Relaxed surfaces of Sn3Ti4C4Ta2 (P-6m2)

Miller indices refer to the conventional cell with roughly a = 3.2 Å, c = 21.6 Å. A slab's termination, or an adsorbate's site, needn't be the most stable one. Unless it was free, the lattice is the bulk crystal's, which may come from another functional.

A (0001) slab with H added as an adsorbate (C16HSn12Ta8Ti16), relaxed in r2SCAN with the first 28 atoms held:
53
Lattice="6.3529 0 0 -3.1765 5.5018 0 0 0 33.5359" pbc="T T F"
Sn 0 0 5.991
Sn 3.176 0 5.991
Sn -1.588 2.751 5.991
Sn 1.588 2.751 5.991
Ti 1.588 0.917 8.494
Ti 4.765 0.917 8.494
Ti 0 3.668 8.494
Ti 3.176 3.668 8.494
C 0 1.834 9.535
C 3.176 1.834 9.535
C -1.588 4.585 9.535
C 1.588 4.585 9.535
Ta 0 0 10.853
Ta 3.176 0 10.853
Ta -1.588 2.751 10.853
Ta 1.588 2.751 10.853
C 1.588 0.917 12.155
C 4.765 0.917 12.155
C 0 3.668 12.155
C 3.176 3.668 12.155
Ti 0 1.834 13.206
Ti 3.176 1.834 13.206
Ti -1.588 4.585 13.206
Ti 1.588 4.585 13.206
Sn 0 0 15.518
Sn 3.176 0 15.518
Sn -1.588 2.751 15.518
Sn 1.588 2.751 15.518
Ti 0.002 1.834 17.837
Ti 3.178 1.835 17.831
Ti -1.587 4.586 17.837
Ti 1.59 4.586 17.837
C 1.591 0.918 18.89
C 4.767 0.918 18.89
C 0.002 3.669 18.886
C 3.178 3.669 18.89
Ta 0.002 0.001 20.195
Ta 3.179 0.004 20.189
Ta -1.588 2.751 20.189
Ta 1.593 2.751 20.189
C 0.003 1.832 21.514
C 3.179 1.835 21.495
C -1.588 4.588 21.514
C 1.593 4.588 21.514
Ti 0.003 3.67 22.534
Ti 1.608 0.929 22.561
Ti 4.749 0.929 22.561
Ti 3.179 3.648 22.561
Sn 0.004 0.002 24.819
Sn 3.186 0.009 25.033
Sn 1.6 2.755 25.033
Sn 4.764 2.751 25.033
H 0.019 0.011 26.523

A (0001) slab with H added as an adsorbate (C16HSn12Ta8Ti16), relaxed in r2SCAN with the first 28 atoms held:
53
Lattice="6.3529 0 0 -3.1765 5.5018 0 0 0 33.5359" pbc="T T F"
Sn 0 0 5.991
Sn 3.176 0 5.991
Sn -1.588 2.751 5.991
Sn 1.588 2.751 5.991
Ti 1.588 0.917 8.494
Ti 4.765 0.917 8.494
Ti 0 3.668 8.494
Ti 3.176 3.668 8.494
C 0 1.834 9.535
C 3.176 1.834 9.535
C -1.588 4.585 9.535
C 1.588 4.585 9.535
Ta 0 0 10.853
Ta 3.176 0 10.853
Ta -1.588 2.751 10.853
Ta 1.588 2.751 10.853
C 1.588 0.917 12.155
C 4.765 0.917 12.155
C 0 3.668 12.155
C 3.176 3.668 12.155
Ti 0 1.834 13.206
Ti 3.176 1.834 13.206
Ti -1.588 4.585 13.206
Ti 1.588 4.585 13.206
Sn 0 0 15.518
Sn 3.176 0 15.518
Sn -1.588 2.751 15.518
Sn 1.588 2.751 15.518
Ti -0.002 1.833 17.845
Ti 3.173 1.835 17.844
Ti -1.589 4.584 17.842
Ti 1.587 4.581 17.844
C 1.585 0.913 18.892
C 4.762 0.915 18.89
C -0.005 3.667 18.892
C 3.173 3.666 18.892
Ta 1.583 2.748 20.196
Ta 4.761 2.752 20.192
Ta -0.003 5.5 20.191
Ta 3.176 5.498 20.192
C 0 1.834 21.519
C 3.174 1.83 21.511
C -1.596 4.58 21.509
C 1.584 4.585 21.511
Ti 4.76 0.914 22.533
Ti 1.594 0.907 22.559
Ti -0.006 3.678 22.559
Ti 3.16 3.659 22.555
Sn 0.011 0.001 24.959
Sn 1.559 2.734 24.973
Sn -1.582 2.76 24.959
Sn 3.293 0.067 25.129
H -2.06 4.312 26.093

A (0001) slab with O added as an adsorbate (C16OSn12Ta8Ti16), relaxed in r2SCAN with the first 28 atoms held:
53
Lattice="6.3529 0 0 -3.1765 5.5018 0 0 0 33.5359" pbc="T T F"
Sn 0 0 5.991
Sn 3.176 0 5.991
Sn -1.588 2.751 5.991
Sn 1.588 2.751 5.991
Ti 1.588 0.917 8.494
Ti 4.765 0.917 8.494
Ti 0 3.668 8.494
Ti 3.176 3.668 8.494
C 0 1.834 9.535
C 3.176 1.834 9.535
C -1.588 4.585 9.535
C 1.588 4.585 9.535
Ta 0 0 10.853
Ta 3.176 0 10.853
Ta -1.588 2.751 10.853
Ta 1.588 2.751 10.853
C 1.588 0.917 12.155
C 4.765 0.917 12.155
C 0 3.668 12.155
C 3.176 3.668 12.155
Ti 0 1.834 13.206
Ti 3.176 1.834 13.206
Ti -1.588 4.585 13.206
Ti 1.588 4.585 13.206
Sn 0 0 15.518
Sn 3.176 0 15.518
Sn -1.588 2.751 15.518
Sn 1.588 2.751 15.518
Ti -0.003 1.835 17.837
Ti 3.176 1.835 17.847
Ti -1.59 4.584 17.847
Ti 1.581 4.589 17.842
C 1.582 0.921 18.889
C 4.763 0.919 18.891
C -0.003 3.668 18.891
C 3.174 3.669 18.887
Ta 3.171 0.003 20.197
Ta 6.348 0.001 20.187
Ta -1.588 2.75 20.194
Ta 1.585 2.755 20.187
C -0.008 1.839 21.505
C 3.171 1.833 21.52
C -1.591 4.59 21.52
C 1.588 4.585 21.502
Ti 1.559 0.934 22.546
Ti 3.174 3.669 22.53
Ti 4.763 0.894 22.552
Ti 0.019 3.68 22.552
Sn 4.725 2.774 24.783
Sn 3.091 0.05 24.956
Sn 6.298 0.007 25.214
Sn 1.555 2.795 25.214
O -0.287 2 26.096

A (0001) slab with O added as an adsorbate (C16OSn12Ta8Ti16), relaxed in r2SCAN with the first 28 atoms held:
53
Lattice="6.3529 0 0 -3.1765 5.5018 0 0 0 33.5359" pbc="T T F"
Sn 0 0 5.991
Sn 3.176 0 5.991
Sn -1.588 2.751 5.991
Sn 1.588 2.751 5.991
Ti 1.588 0.917 8.494
Ti 4.765 0.917 8.494
Ti 0 3.668 8.494
Ti 3.176 3.668 8.494
C 0 1.834 9.535
C 3.176 1.834 9.535
C -1.588 4.585 9.535
C 1.588 4.585 9.535
Ta 0 0 10.853
Ta 3.176 0 10.853
Ta -1.588 2.751 10.853
Ta 1.588 2.751 10.853
C 1.588 0.917 12.155
C 4.765 0.917 12.155
C 0 3.668 12.155
C 3.176 3.668 12.155
Ti 0 1.834 13.206
Ti 3.176 1.834 13.206
Ti -1.588 4.585 13.206
Ti 1.588 4.585 13.206
Sn 0 0 15.518
Sn 3.176 0 15.518
Sn -1.588 2.751 15.518
Sn 1.588 2.751 15.518
Ti 0 1.834 17.84
Ti 3.176 1.834 17.84
Ti -1.588 4.585 17.84
Ti 1.588 4.585 17.842
C 1.588 0.917 18.89
C 4.765 0.917 18.889
C 0 3.668 18.889
C 3.176 3.668 18.889
Ta -1.588 2.751 20.193
Ta 1.588 2.757 20.195
Ta 0.005 5.499 20.195
Ta 3.172 5.499 20.195
C 0.004 1.831 21.503
C 3.172 1.831 21.503
C -1.588 4.59 21.503
C 1.588 4.585 21.527
Ti 1.588 0.917 22.526
Ti 4.765 0.94 22.556
Ti -0.02 3.656 22.556
Ti 3.196 3.656 22.556
Sn 1.588 2.849 24.931
Sn 0.085 5.453 24.931
Sn 3.092 5.453 24.931
Sn -1.588 2.751 25.19
O 1.588 0.917 25.847
